Relaxed structures: Fm-3m Al(100) on P42/mnm MoO2(101)

14 cells of Al(100) on 4 of MoO2(101), with [011] along [10-1]; the film is strained by −0.2% and −0.3% in the plane and +0.4% along its normal. The learned potential PET-MAD placed the film on the substrate, for up to three pairs of terminations. DFT then relaxed up to 6 Å on each side of the interface, with the rest of the substrate held and the rest of the film rigid, and the same atoms of each slab alone.

The interface (Al84Mo40O80), relaxed in r2SCAN+rVV10:
204
Lattice="0 5.6079 0 -19.6479 0 0 0 0 35.84" pbc="T T F"
O -18.526 1.42 6.68
O -13.614 1.42 6.68
O -8.702 1.42 6.68
O -3.791 1.42 6.68
O -18.31 4.228 6.682
O -13.398 4.228 6.682
O -8.486 4.228 6.682
O -3.574 4.228 6.682
Mo -17.347 2.648 7.419
Mo -12.435 2.648 7.419
Mo -7.523 2.648 7.419
Mo -2.611 2.648 7.419
Mo -19.487 5.453 7.419
Mo -14.575 5.453 7.419
Mo -9.663 5.453 7.419
Mo -4.751 5.453 7.419
O -16.092 1.129 7.879
O -11.18 1.129 7.879
O -6.268 1.129 7.879
O -1.356 1.129 7.879
O -15.835 3.932 7.878
O -10.923 3.932 7.878
O -6.011 3.932 7.878
O -1.099 3.932 7.878
O -18.567 0.258 9.032
O -13.655 0.258 9.032
O -8.743 0.258 9.032
O -3.831 0.258 9.032
O -18.272 3.062 9.03
O -13.36 3.062 9.03
O -8.448 3.062 9.03
O -3.536 3.062 9.03
Mo -17.128 1.494 9.592
Mo -12.216 1.494 9.592
Mo -7.304 1.494 9.592
Mo -2.392 1.494 9.592
Mo -14.798 4.297 9.589
Mo -9.886 4.297 9.589
Mo -4.974 4.297 9.589
Mo -0.062 4.297 9.589
O -15.724 2.633 10.35
O -10.812 2.633 10.35
O -5.9 2.633 10.35
O -0.988 2.633 10.35
O -16.201 5.438 10.351
O -11.289 5.438 10.351
O -6.377 5.438 10.351
O -1.465 5.438 10.351
O -18.173 1.468 11.379
O -13.261 1.468 11.379
O -8.349 1.468 11.379
O -3.437 1.468 11.379
O -18.663 4.268 11.38
O -13.751 4.268 11.38
O -8.839 4.268 11.38
O -3.927 4.268 11.38
Mo -14.736 2.611 12.124
Mo -9.824 2.611 12.124
Mo -4.912 2.611 12.124
Mo 0 2.611 12.124
Mo -17.192 5.415 12.124
Mo -12.28 5.415 12.124
Mo -7.368 5.415 12.124
Mo -2.456 5.415 12.124
O -15.817 1.043 12.719
O -10.916 1.046 12.676
O -5.983 1.035 12.701
O -1.085 1.045 12.668
O -16.111 3.847 12.719
O -11.194 3.849 12.668
O -6.295 3.84 12.7
O -1.364 3.849 12.675
O -18.277 0.209 13.764
O -13.355 0.2 13.767
O -8.438 0.221 13.754
O -3.517 0.241 13.754
O -18.572 3.004 13.768
O -13.649 3.011 13.764
O -8.763 3.046 13.754
O -3.842 3.026 13.755
Mo -14.761 1.465 14.347
Mo -9.886 1.497 14.3
Mo -0.096 1.473 14.309
Mo -17.166 4.269 14.348
Mo -12.184 4.277 14.309
Mo -2.393 4.301 14.3
Mo -4.96 1.472 14.354
Mo -7.32 4.276 14.353
O -11.306 2.612 15.12
O -6.416 2.591 15.1
O -1.489 2.608 15.071
O -10.791 5.412 15.07
O -5.86 5.393 15.099
O -0.974 5.417 15.12
O -16.164 2.612 15.184
O -15.764 5.416 15.185
O -8.859 1.523 16.008
O -3.42 4.328 16.007
O -18.805 1.439 16.081
O -13.122 4.242 16.082
O -13.797 1.393 16.152
O -3.934 1.484 16.155
O -18.129 4.197 16.153
O -8.346 4.287 16.154
Mo -17.37 2.412 16.871
Mo -2.675 2.733 16.89
Mo -14.557 5.217 16.871
Mo -9.605 5.535 16.891
Mo -7.476 2.422 17.023
Mo -12.456 2.559 16.987
Mo -4.805 5.226 17.023
Mo -19.47 5.364 16.987
O -6.225 0.908 17.444
O -11.204 1.065 17.435
O -6.056 3.711 17.443
O -1.075 3.869 17.436
O -15.928 1.058 17.769
O -1.545 1.108 17.776
O -16 3.863 17.768
O -10.735 3.912 17.776
Al -3.142 0.943 18.855
Al -9.138 3.747 18.858
Al -17.354 0.996 19.016
Al -14.512 1.075 19.009
Al -14.575 3.801 19.016
Al -17.416 3.88 19.008
Al -8.809 0.986 19.207
Al -6.048 0.983 19.227
Al -0.425 1.029 19.219
Al -11.785 1.067 19.156
Al -11.856 3.833 19.219
Al -6.231 3.788 19.227
Al -3.471 3.789 19.206
Al -0.495 3.871 19.156
Al -18.742 2.443 21.087
Al -15.971 2.433 21.06
Al -10.33 2.409 21.064
Al -4.736 2.361 21.107
Al -1.965 2.392 21.096
Al -15.957 5.237 21.06
Al -13.187 5.246 21.087
Al -10.316 5.195 21.096
Al -7.544 5.166 21.108
Al -1.951 5.214 21.064
Al -13.185 2.425 21.152
Al -7.562 2.405 21.167
Al -18.743 5.229 21.152
Al -4.718 5.209 21.167
Al -17.359 1.018 23.121
Al -14.573 1.008 23.122
Al -11.745 1.011 23.092
Al -8.95 1 23.141
Al -6.152 0.998 23.132
Al -3.334 1.004 23.137
Al -0.526 1.007 23.114
Al -17.355 3.812 23.122
Al -14.569 3.822 23.121
Al -11.754 3.811 23.114
Al -8.946 3.808 23.137
Al -6.128 3.801 23.132
Al -3.33 3.804 23.141
Al -0.535 3.815 23.092
Al -18.771 2.407 25.124
Al -15.964 2.407 25.124
Al -13.157 2.407 25.124
Al -10.35 2.407 25.124
Al -7.544 2.407 25.124
Al -4.737 2.407 25.124
Al -1.93 2.407 25.124
Al -18.771 5.211 25.124
Al -15.964 5.211 25.124
Al -13.157 5.211 25.124
Al -10.35 5.211 25.124
Al -7.544 5.211 25.124
Al -4.737 5.211 25.124
Al -1.93 5.211 25.124
Al -17.37 1.003 27.142
Al -14.563 1.003 27.142
Al -11.756 1.003 27.142
Al -8.949 1.003 27.142
Al -6.142 1.003 27.142
Al -3.335 1.003 27.142
Al -0.529 1.003 27.142
Al -17.37 3.807 27.142
Al -14.563 3.807 27.142
Al -11.756 3.807 27.142
Al -8.949 3.807 27.142
Al -6.142 3.807 27.142
Al -3.335 3.807 27.142
Al -0.529 3.807 27.142
Al -18.773 2.404 29.175
Al -15.966 2.404 29.175
Al -13.159 2.404 29.175
Al -10.352 2.404 29.175
Al -7.545 2.404 29.175
Al -4.739 2.404 29.175
Al -1.932 2.404 29.175
Al -18.773 5.208 29.175
Al -15.966 5.208 29.175
Al -13.159 5.208 29.175
Al -10.352 5.208 29.175
Al -7.545 5.208 29.175
Al -4.739 5.208 29.175
Al -1.932 5.208 29.175

The strained slab of Fm-3m Al(100) alone (Al84), relaxed in r2SCAN+rVV10:
84
Lattice="0 5.6079 0 -19.6479 0 0 0 0 24" pbc="T T F"
Al -17.37 0.964 6.93
Al -14.563 0.964 6.93
Al -11.756 0.964 6.93
Al -8.949 0.964 6.93
Al -6.142 0.964 6.93
Al -3.336 0.964 6.93
Al -0.529 0.964 6.93
Al -17.37 3.768 6.93
Al -14.563 3.768 6.93
Al -11.756 3.768 6.93
Al -8.949 3.768 6.93
Al -6.142 3.768 6.93
Al -3.336 3.768 6.93
Al -0.529 3.768 6.93
Al -18.773 2.366 8.958
Al -15.966 2.366 8.958
Al -13.159 2.366 8.958
Al -10.353 2.366 8.958
Al -7.546 2.366 8.958
Al -4.739 2.366 8.958
Al -1.932 2.366 8.958
Al -18.773 5.17 8.958
Al -15.966 5.17 8.958
Al -13.159 5.17 8.958
Al -10.353 5.17 8.958
Al -7.546 5.17 8.958
Al -4.739 5.17 8.958
Al -1.932 5.17 8.958
Al -17.369 0.964 11.008
Al -14.562 0.964 11.008
Al -11.755 0.964 11.008
Al -8.949 0.964 11.008
Al -6.142 0.964 11.008
Al -3.335 0.964 11.008
Al -0.528 0.964 11.008
Al -17.369 3.768 11.008
Al -14.562 3.768 11.008
Al -11.755 3.768 11.008
Al -8.949 3.768 11.008
Al -6.142 3.768 11.008
Al -3.335 3.768 11.008
Al -0.528 3.768 11.008
Al -18.772 2.367 13.012
Al -15.966 2.367 13.012
Al -13.159 2.367 13.012
Al -10.352 2.367 13.012
Al -7.545 2.367 13.012
Al -4.738 2.367 13.012
Al -1.931 2.367 13.012
Al -18.772 5.171 13.012
Al -15.966 5.171 13.012
Al -13.159 5.171 13.012
Al -10.352 5.171 13.012
Al -7.545 5.171 13.012
Al -4.738 5.171 13.012
Al -1.931 5.171 13.012
Al -17.371 0.963 15.03
Al -14.564 0.963 15.03
Al -11.757 0.963 15.03
Al -8.951 0.963 15.03
Al -6.144 0.963 15.03
Al -3.337 0.963 15.03
Al -0.53 0.963 15.03
Al -17.371 3.767 15.03
Al -14.564 3.767 15.03
Al -11.757 3.767 15.03
Al -8.951 3.767 15.03
Al -6.144 3.767 15.03
Al -3.337 3.767 15.03
Al -0.53 3.767 15.03
Al -18.774 2.364 17.064
Al -15.967 2.364 17.064
Al -13.161 2.364 17.064
Al -10.354 2.364 17.064
Al -7.547 2.364 17.064
Al -4.74 2.364 17.064
Al -1.933 2.364 17.064
Al -18.774 5.168 17.064
Al -15.967 5.168 17.064
Al -13.161 5.168 17.064
Al -10.354 5.168 17.064
Al -7.547 5.168 17.064
Al -4.74 5.168 17.064
Al -1.933 5.168 17.064
